Relaxed surfaces of Rh2InGa (P4/mmm)

Miller indices refer to the conventional cell with roughly a = 3.0 Å, c = 6.6 Å. A slab's termination, or an adsorbate's site, needn't be the most stable one. Unless it was free, the lattice is the bulk crystal's, which may come from another functional.

A (102) slab (7 Ga, 7 In and 14 Rh atoms), relaxed in r2SCAN:
28
Lattice="3.0069 0 0 0 8.9541 0 0 0 27.9415" pbc="T T F"
In 1.503 6.166 7.056
Ga 1.503 1.66 7.266
Rh 0 3.749 7.34
Rh 0 8.509 7.531
Rh 0 1.693 9.507
In 1.503 4.063 9.51
Ga 1.503 8.51 9.529
Rh 0 6.368 9.639
Rh 0 8.52 11.641
Ga 1.503 6.399 11.701
In 1.503 1.926 11.782
Rh 0 4.257 11.846
Rh 0 6.438 13.808
Ga 1.503 4.344 13.971
In 1.503 8.821 13.971
Rh 0 2.249 14.133
Rh 0 4.43 16.095
Ga 1.503 2.288 16.241
In 1.503 6.761 16.16
Rh 0 0.167 16.3
Rh 0 2.319 18.302
Ga 1.503 0.177 18.412
In 1.503 4.624 18.432
Rh 0 6.994 18.434
Rh 0 0.178 20.411
Rh 0 4.938 20.602
Ga 1.503 7.028 20.675
In 1.503 2.521 20.886

A (001) slab (4 Ga, 4 In and 8 Rh atoms), relaxed in r2SCAN:
16
Lattice="4.2523 0 0 0 4.2523 0 0 0 27.6081" pbc="T T F"
In 2.126 0 7.477
Rh 0 0 9.112
Rh 2.126 2.126 9.112
Ga 0 2.126 10.428
Ga 2.126 0 10.562
Rh 0 0 12.031
Rh 2.126 2.126 12.031
In 2.126 0 13.821
In 0 2.126 13.787
Rh 0 0 15.577
Rh 2.126 2.126 15.577
Ga 0 2.126 17.046
Ga 2.126 0 17.18
Rh 0 0 18.496
Rh 2.126 2.126 18.496
In 0 2.126 20.131

A (110) slab (7 Ga, 7 In and 14 Rh atoms), relaxed in r2SCAN:
28
Lattice="4.2523 0 0 0 6.634 0 0 0 27.097" pbc="T T F"
In 2.126 0 6.903
Ga 2.126 3.317 7.117
Rh 0 1.821 7.268
Rh 0 4.813 7.268
In 0 0 9.251
Rh 2.126 1.824 9.336
Ga 0 3.317 9.302
Rh 2.126 4.81 9.336
In 2.126 0 11.416
Rh 0 1.827 11.428
Ga 2.126 3.317 11.417
Rh 0 4.807 11.428
In 0 0 13.548
Rh 2.126 1.833 13.548
Ga 0 3.317 13.548
Rh 2.126 4.801 13.548
In 2.126 0 15.681
Rh 0 1.827 15.669
Ga 2.126 3.317 15.68
Rh 0 4.807 15.669
In 0 0 17.846
Rh 2.126 1.824 17.761
Ga 0 3.317 17.795
Rh 2.126 4.81 17.761
Rh 0 1.821 19.829
Rh 0 4.813 19.829
Ga 2.126 3.317 19.98
In 2.126 0 20.194

A (103) slab (14 Ga, 14 In and 28 Rh atoms), relaxed in r2SCAN:
56
Lattice="6.0137 0 0 0 11.1974 0 0 0 26.8102" pbc="T T F"
In 1.503 10.66 7.289
Rh 3.027 1.541 8.002
Rh 5.994 1.541 8.002
Ga 1.503 3.53 8.081
Ga 4.51 3.57 8.121
Rh 0.007 5.499 8.621
Rh 3 5.499 8.621
In 1.503 7.766 8.728
In 4.51 7.805 8.674
Rh 3.01 9.949 9.506
Rh 6.01 9.949 9.506
Ga 4.51 0.837 9.843
Ga 1.503 0.945 9.903
Rh 3.016 3.041 10.348
Rh 6.005 3.041 10.348
In 1.503 5.305 10.812
In 4.51 5.324 10.805
Rh 0.002 7.544 11.346
Rh 3.005 7.544 11.346
Ga 1.503 9.599 11.542
Ga 4.51 9.593 11.575
Rh 0.002 0.47 11.924
Rh 3.005 0.47 11.924
In 1.503 2.75 12.573
In 4.51 2.743 12.569
Rh 3.013 5 13.107
Rh 6.008 5 13.107
Ga 1.503 7.105 13.404
Ga 4.51 7.109 13.406
Rh 0.006 9.214 13.703
Rh 3.001 9.214 13.703
In 1.503 0.273 14.241
In 4.51 0.266 14.237
Rh 3.008 2.546 14.887
Rh 6.012 2.546 14.887
Ga 1.503 4.62 15.235
Ga 4.51 4.615 15.268
Rh 3.009 6.67 15.464
Rh 6.011 6.67 15.464
In 1.503 8.89 16.005
In 4.51 8.908 15.998
Rh 0.009 11.173 16.462
Rh 2.998 11.173 16.462
Ga 4.51 2.071 16.907
Ga 1.503 2.18 16.967
Rh 0.003 4.265 17.304
Rh 3.003 4.265 17.304
In 1.503 6.409 18.136
In 4.51 6.447 18.083
Rh 3.014 8.715 18.19
Rh 6.007 8.715 18.19
Ga 1.503 10.644 18.689
Ga 4.51 10.684 18.729
Rh 0.02 1.475 18.808
Rh 2.987 1.475 18.808
In 4.51 3.554 19.521
